Relaxed structures from a DFT study of these cases:
- cleavage on the (0001) plane of Sb2Te3 (R-3m); tetradymite structure
- the (0001) surface of Sb2Te3 (R-3m); tetradymite structure, cut between atomic planes 2.98 Å apart, with Te outermost on both sides

They can include metastable forms, forms that only their symmetry keeps from distorting, and reference structures, such as a clean host or a free molecule. Many lattices were held, and may come from another functional. Learned potentials proposed many of the starting structures, and made any amorphous part.

The crystal (Sb2Te3), relaxed in r2SCAN+rVV10 with the lattice free:
{"group": "R-3m", "cell": {"a": 4.292, "c": 31.008}, "sites": [["Sb", "6c", 0, 0, 0.3972], ["Te", "3a", 0, 0, 0], ["Te", "6c", 0, 0, 0.2147]]}

A slab (4 Sb and 6 Te atoms), relaxed in r2SCAN+rVV10 with the first 2 atoms held:
10
Lattice="4.2917 0 0 2.1458 3.7167 0 0 0 30.2" pbc="T T F"
Te 4.292 2.478 13.61
Te 2.146 1.239 16.586
Te 2.148 3.712 6.252
Sb 4.294 2.47 7.94
Te 2.147 1.236 9.925
Sb 6.432 3.713 11.905
Sb 6.436 3.716 18.291
Te 4.296 2.483 20.272
Sb 2.155 1.249 22.255
Te 0.006 0.008 23.944

The crystal (Sb2Te3), relaxed in rev-vdW-DF2 with the lattice free:
{"group": "R-3m", "cell": {"a": 4.321, "c": 30.347}, "sites": [["Sb", "6c", 0, 0, 0.3987], ["Te", "3a", 0, 0, 0], ["Te", "6c", 0, 0, 0.2114]]}

The crystal (Sb2Te3), relaxed in optB88-vdW with the lattice free:
{"group": "R-3m", "cell": {"a": 4.351, "c": 30.703}, "sites": [["Sb", "6c", 0, 0, 0.3984], ["Te", "3a", 0, 0, 0], ["Te", "6c", 0, 0, 0.2124]]}
